Relaxed crystal structures

LiCo2O3 (C2/m), relaxed in r2SCAN+U:
{"group": "C2/m", "cell": {"a": 5.039, "b": 8.638, "c": 5.073, "beta": 110.18}, "sites": [["Li", "4h", 0, 0.6706, 0.5], ["Co", "4g", 0, 0.1677, 0], ["Co", "2b", 0, 0.5, 0], ["Co", "2c", 0, 0, 0.5], ["O", "4i", 0.2202, 0, 0.2289], ["O", "8j", 0.2581, 0.3252, 0.2252]]}

Li3Co4O7 (Cm), relaxed in r2SCAN+U:
{"group": "Cm", "cell": {"a": 9.614, "b": 2.842, "c": 8.489, "beta": 95.29}, "sites": [["Co", "2a", 0, 0, 0], ["Co", "2a", 0.1484, 0, 0.5713], ["Co", "2a", 0.5787, 0, 0.2887], ["Co", "2a", 0.7197, 0, 0.8563], ["Li", "2a", 0.2889, 0, 0.1484], ["Li", "2a", 0.4278, 0, 0.704], ["Li", "2a", 0.8618, 0, 0.4245], ["O", "2a", 0.0927, 0, 0.784], ["O", "2a", 0.2054, 0, 0.3621], ["O", "2a", 0.3484, 0, 0.9183], ["O", "2a", 0.5234, 0, 0.5008], ["O", "2a", 0.6464, 0, 0.0695], ["O", "2a", 0.7741, 0, 0.6438], ["O", "2a", 0.9514, 0, 0.2267]]}

LiCoO2 (I41/amd), no spin, relaxed in r2SCAN+U:
{"group": "I4_1/amd", "origin": 1, "cell": {"a": 3.87, "c": 8.369}, "sites": [["Co", "4a", 0, 0, 0], ["Li", "4b", 0, 0, 0.5], ["O", "8e", 0, 0, 0.2269]]}

Co3SbO6 (R3), relaxed in r2SCAN+U:
{"group": "R3", "cell": {"a": 5.078, "c": 13.957}, "sites": [["Sb", "3a", 0, 0, 0.152], ["Co", "3a", 0, 0, 0.8379], ["Co", "3a", 0, 0, 0.3579], ["Co", "3a", 0, 0, 0.6348], ["O", "9b", 0.3218, 0.0253, 0.2417], ["O", "9b", -0.3056, -0.0123, 0.7514]]}

CoNbO4 (P2/c), relaxed in r2SCAN+U:
{"group": "P2/c", "cell": {"a": 4.5, "b": 5.449, "c": 4.91, "beta": 92.4}, "sites": [["Co", "2e", 0, 0.1415, 0.25], ["Nb", "2f", 0.5, 0.6839, 0.25], ["O", "4g", 0.2233, 0.109, 0.9302], ["O", "4g", 0.2666, 0.3841, 0.4146]]}

Co3RuO6 (R3), relaxed in r2SCAN+U:
{"group": "R3", "cell": {"a": 4.998, "c": 13.749}, "sites": [["Ru", "3a", 0, 0, 0.156], ["Co", "3a", 0, 0, 0.8405], ["Co", "3a", 0, 0, 0.3581], ["Co", "3a", 0, 0, 0.6401], ["O", "9b", 0.3198, 0.0212, 0.2451], ["O", "9b", -0.3099, -0.0128, 0.7542]]}
